Relaxed structures: Sr2AsCl

In Sr2AsCl, every Cl atom was replaced by F, Br or I. Each began in the structure of Sr2AsCl, and the atoms and the lattice relaxed within its symmetry.

Sr2AsCl (R-3m), relaxed in HSE06 (our DFT code):
{"group": "R-3m", "cell": {"a": 4.516, "c": 21.479}, "sites": [["As", "3a", 0, 0, 0], ["Cl", "3b", 0, 0, 0.5], ["Sr", "6c", 0, 0, 0.2595]]}

Sr2AsCl (R-3m), relaxed in PBEsol (our DFT code):
{"group": "R-3m", "cell": {"a": 4.457, "c": 20.994}, "sites": [["As", "3a", 0, 0, 0], ["Cl", "3b", 0, 0, 0.5], ["Sr", "6c", 0, 0, 0.258]]}

Sr2AsCl (R-3m), relaxed in BEEF-vdW (VASP):
{"group": "R-3m", "cell": {"a": 4.549, "c": 21.846}, "sites": [["As", "3a", 0, 0, 0], ["Cl", "3b", 0, 0, 0.5], ["Sr", "6c", 0, 0, 0.26]]}

Sr2AsCl (R-3m), relaxed in HISS (our DFT code):
{"group": "R-3m", "cell": {"a": 4.512, "c": 21.312}, "sites": [["As", "3a", 0, 0, 0], ["Cl", "3b", 0, 0, 0.5], ["Sr", "6c", 0, 0, 0.2592]]}

Sr2AsCl (R-3m), relaxed in LDA (SIESTA):
{"group": "R-3m", "cell": {"a": 4.406, "c": 20.346}, "sites": [["As", "3a", 0, 0, 0], ["Cl", "3b", 0, 0, 0.5], ["Sr", "6c", 0, 0, 0.2564]]}

Sr2AsF (R-3m), unstable to distortion according to a learned potential, relaxed in PBEsol (our DFT code):
{"group": "R-3m", "cell": {"a": 4.347, "c": 18.42}, "sites": [["As", "3a", 0, 0, 0], ["F", "3b", 0, 0, 0.5], ["Sr", "6c", 0, 0, 0.2458]]}

Sr2AsF (R-3m), unstable to distortion according to a learned potential, relaxed in r2SCAN (our DFT code):
{"group": "R-3m", "cell": {"a": 4.413, "c": 18.345}, "sites": [["As", "3a", 0, 0, 0], ["F", "3b", 0, 0, 0.5], ["Sr", "6c", 0, 0, 0.2457]]}

Sr2AsF (R-3m), unstable to distortion according to a learned potential, relaxed in HISS (our DFT code):
{"group": "R-3m", "cell": {"a": 4.404, "c": 18.675}, "sites": [["As", "3a", 0, 0, 0], ["F", "3b", 0, 0, 0.5], ["Sr", "6c", 0, 0, 0.2474]]}

Sr2AsBr (R-3m), relaxed in HSE06 (our DFT code):
{"group": "R-3m", "cell": {"a": 4.557, "c": 22.335}, "sites": [["As", "3a", 0, 0, 0], ["Br", "3b", 0, 0, 0.5], ["Sr", "6c", 0, 0, 0.2629]]}

Sr2AsBr (R-3m), relaxed in BEEF-vdW (VASP):
{"group": "R-3m", "cell": {"a": 4.594, "c": 22.71}, "sites": [["As", "3a", 0, 0, 0], ["Br", "3b", 0, 0, 0.5], ["Sr", "6c", 0, 0, 0.2634]]}

Sr2AsBr (R-3m), relaxed in HISS (our DFT code):
{"group": "R-3m", "cell": {"a": 4.553, "c": 22.189}, "sites": [["As", "3a", 0, 0, 0], ["Br", "3b", 0, 0, 0.5], ["Sr", "6c", 0, 0, 0.2627]]}

Sr2AsBr (R-3m), relaxed in LDA (SIESTA):
{"group": "R-3m", "cell": {"a": 4.439, "c": 21.312}, "sites": [["As", "3a", 0, 0, 0], ["Br", "3b", 0, 0, 0.5], ["Sr", "6c", 0, 0, 0.2604]]}

Sr2AsI (R-3m), relaxed in HSE06 (our DFT code):
{"group": "R-3m", "cell": {"a": 4.618, "c": 23.597}, "sites": [["As", "3a", 0, 0, 0], ["I", "3b", 0, 0, 0.5], ["Sr", "6c", 0, 0, 0.2675]]}

Sr2AsI (R-3m), relaxed in HISS (our DFT code):
{"group": "R-3m", "cell": {"a": 4.612, "c": 23.507}, "sites": [["As", "3a", 0, 0, 0], ["I", "3b", 0, 0, 0.5], ["Sr", "6c", 0, 0, 0.2675]]}

Sr2AsBr (R-3m), held on the lattice of Sr2AsCl, relaxed in HSE06 (our DFT code):
{"group": "R-3m", "cell": {"a": 4.516, "c": 21.479}, "sites": [["As", "3a", 0, 0, 0], ["Br", "3b", 0, 0, 0.5], ["Sr", "6c", 0, 0, 0.2612]]}

Sr2AsBr (R-3m), held on the lattice of Sr2AsCl, relaxed in PBEsol (our DFT code):
{"group": "R-3m", "cell": {"a": 4.457, "c": 20.994}, "sites": [["As", "3a", 0, 0, 0], ["Br", "3b", 0, 0, 0.5], ["Sr", "6c", 0, 0, 0.2598]]}

Sr2AsBr (R-3m), held on the lattice of Sr2AsCl, relaxed in r2SCAN (our DFT code):
{"group": "R-3m", "cell": {"a": 4.513, "c": 21.291}, "sites": [["As", "3a", 0, 0, 0], ["Br", "3b", 0, 0, 0.5], ["Sr", "6c", 0, 0, 0.2606]]}

Sr2AsBr (R-3m), held on the lattice of Sr2AsCl, relaxed in HISS (our DFT code):
{"group": "R-3m", "cell": {"a": 4.512, "c": 21.313}, "sites": [["As", "3a", 0, 0, 0], ["Br", "3b", 0, 0, 0.5], ["Sr", "6c", 0, 0, 0.261]]}
